Relaxed structures: Fd-3m PrMg2(100) on Fm-3m HoTe(100)

1 cell of PrMg2(100) on 2 of HoTe(100), with [01-1] along [001]; the film is strained by −0.9% and −0.9% in the plane and +0.7% along its normal. The learned potential PET-MAD placed the film on the substrate, for up to three pairs of terminations. DFT then relaxed up to 6 Å on each side of the interface, with the rest of the substrate held and the rest of the film rigid, and the same atoms of each slab alone.

The interface (8 Ho, 12 Mg, 6 Pr and 8 Te atoms), relaxed in r2SCAN+rVV10:
34
Lattice="4.3053 4.3053 0 -4.3053 4.3053 0 0 0 38.4" pbc="T T F"
Te 0.009 4.272 7.286
Te 0.009 8.578 7.286
Ho -2.144 6.425 7.976
Ho 2.161 6.425 7.976
Ho 0.009 4.268 10.392
Ho 0.008 8.573 10.392
Te -2.144 6.424 10.935
Te 2.162 6.424 10.935
Te 0.008 4.27 13.722
Te 0.008 8.575 13.656
Ho -2.145 6.422 13.988
Ho 2.16 6.423 14.044
Ho 0.006 8.571 16.709
Te -2.155 6.426 16.966
Te 2.156 6.419 17.014
Ho -0.005 4.275 18.206
Mg -3.267 5.319 19.582
Mg -1.051 7.535 19.582
Pr 2.146 6.429 20.277
Mg 1.04 3.227 21.514
Mg -1.055 5.323 21.515
Pr -0.009 8.58 22.784
Mg -1.082 3.201 23.703
Mg 1.066 5.349 23.703
Pr -2.161 6.428 24.824
Mg 3.22 5.351 25.916
Mg 1.068 7.503 25.915
Pr -0.011 4.276 26.997
Mg -3.243 5.345 28.1
Mg -1.085 7.503 28.097
Pr 2.135 6.425 29.235
Mg 1.047 3.208 30.316
Mg -1.081 5.336 30.32
Pr -0.015 8.567 31.103

The strained slab of Fd-3m PrMg2(100) alone (12 Mg and 6 Pr atoms), relaxed in r2SCAN+rVV10:
18
Lattice="4.3053 4.3053 0 -4.3053 4.3053 0 0 0 25.6" pbc="T T F"
Mg -3.272 5.317 6.98
Mg -1.09 7.5 6.979
Pr 2.124 6.409 8.06
Mg 1.034 3.194 9.07
Mg -1.095 5.323 9.073
Pr -0.033 8.568 10.079
Mg -1.112 3.179 11.239
Mg 1.05 5.34 11.238
Pr -2.183 6.413 12.347
Mg 3.198 5.336 13.44
Mg 1.046 7.488 13.438
Pr -0.033 4.26 14.521
Mg -3.265 5.33 15.623
Mg -1.107 7.487 15.62
Pr 2.113 6.41 16.759
Mg 1.025 3.192 17.839
Mg -1.103 5.321 17.843
Pr -0.037 8.552 18.626

The interface (8 Ho, 12 Mg, 6 Pr and 8 Te atoms), relaxed in r2SCAN+rVV10:
34
Lattice="4.3053 4.3053 0 -4.3053 4.3053 0 0 0 38.4" pbc="T T F"
Te 0.009 4.272 7.135
Te 0.009 8.578 7.135
Ho -2.144 6.425 7.825
Ho 2.161 6.425 7.825
Ho 0.009 4.268 10.241
Ho 0.008 8.573 10.241
Te -2.144 6.424 10.784
Te 2.162 6.424 10.784
Te 0.01 4.276 13.641
Te 0.016 8.58 13.67
Ho -2.14 6.434 13.847
Ho 2.167 6.423 13.762
Te 2.172 6.436 16.679
Te -2.135 6.435 16.848
Ho 0.017 8.587 16.958
Ho 0.02 4.286 17.749
Pr -2.135 2.139 19.781
Mg -3.198 5.382 20.037
Mg -1.077 7.503 20.035
Pr 0.013 4.287 21.38
Mg -3.252 3.254 22.608
Mg 3.281 5.328 22.609
Pr -2.137 6.446 23.442
Mg -1.061 3.215 24.71
Mg 1.093 5.369 24.711
Pr -4.29 4.294 25.807
Mg 1.088 3.215 26.899
Mg -1.058 5.365 26.902
Pr 2.164 6.445 28.1
Mg -3.205 5.377 29.082
Mg -1.077 7.507 29.081
Pr 0.009 4.292 30.14
Mg 3.239 5.369 31.175
Mg 1.094 7.516 31.169

The strained slab of Fd-3m PrMg2(100) alone (12 Mg and 6 Pr atoms), relaxed in r2SCAN+rVV10:
18
Lattice="4.3053 4.3053 0 -4.3053 4.3053 0 0 0 25.6" pbc="T T F"
Pr -2.114 2.167 6.988
Mg -3.158 5.427 7.745
Mg -1.06 7.525 7.749
Pr 0.044 4.324 8.882
Mg -1.037 1.103 9.958
Mg -3.177 3.243 9.958
Pr -2.107 6.478 11.053
Mg -1.03 3.25 12.161
Mg 1.124 5.404 12.161
Pr -4.259 4.329 13.257
Mg 1.119 3.25 14.349
Mg -1.028 5.4 14.353
Pr -2.111 2.175 15.55
Mg -3.175 5.413 16.532
Mg -1.046 7.542 16.531
Pr 0.04 4.327 17.59
Mg -1.036 1.099 18.625
Mg -3.181 3.246 18.619

The interface (8 Ho, 12 Mg, 6 Pr and 8 Te atoms), relaxed in r2SCAN+rVV10:
34
Lattice="4.3053 4.3053 0 -4.3053 4.3053 0 0 0 38.4" pbc="T T F"
Te 0.009 4.272 6.823
Te 0.009 8.578 6.823
Ho -2.144 6.425 7.513
Ho 2.161 6.425 7.513
Ho 0.009 4.268 9.93
Ho 0.008 8.573 9.93
Te -2.144 6.424 10.473
Te 2.162 6.424 10.473
Te 0.02 8.565 13.213
Te 0.004 4.275 13.334
Ho 2.182 6.403 13.508
Ho -2.154 6.434 13.574
Ho 0.058 8.528 16.28
Te -2.065 6.345 16.546
Te 2.18 6.408 16.476
Ho 0.064 4.22 17.449
Mg 3.24 5.35 18.985
Pr 1.975 2.309 19.743
Mg -1.277 3.44 20.714
Mg 0.845 5.564 20.714
Pr 4.091 4.5 22.04
Mg 0.871 3.416 22.988
Mg -1.27 5.556 22.984
Pr 1.937 6.655 24.045
Mg 0.874 1.262 25.201
Mg 3.026 3.413 25.201
Pr -0.211 4.499 26.256
Mg 3.021 5.57 27.376
Mg 0.872 7.718 27.394
Pr 1.92 2.362 28.522
Mg -1.275 3.407 29.604
Mg 0.869 5.555 29.602
Pr 4.119 4.466 30.526
Mg 1.087 3.193 31.55

The strained slab of Fd-3m PrMg2(100) alone (12 Mg and 6 Pr atoms), relaxed in r2SCAN+rVV10:
18
Lattice="4.3053 4.3053 0 -4.3053 4.3053 0 0 0 25.92" pbc="T T F"
Mg 3.306 5.286 6.596
Pr 1.993 2.296 7.67
Mg -1.253 3.382 8.531
Mg 0.908 5.544 8.53
Pr 4.123 4.475 9.637
Mg 0.911 3.384 10.764
Mg -1.248 5.543 10.758
Pr 1.975 6.626 11.886
Mg 0.912 1.235 12.962
Mg 3.063 3.386 12.962
Pr -0.173 4.472 14.017
Mg 3.059 5.543 15.137
Mg 0.91 7.691 15.155
Pr 1.958 2.335 16.283
Mg -1.237 3.381 17.365
Mg 0.906 5.528 17.363
Pr 4.156 4.439 18.288
Mg 1.125 3.167 19.312
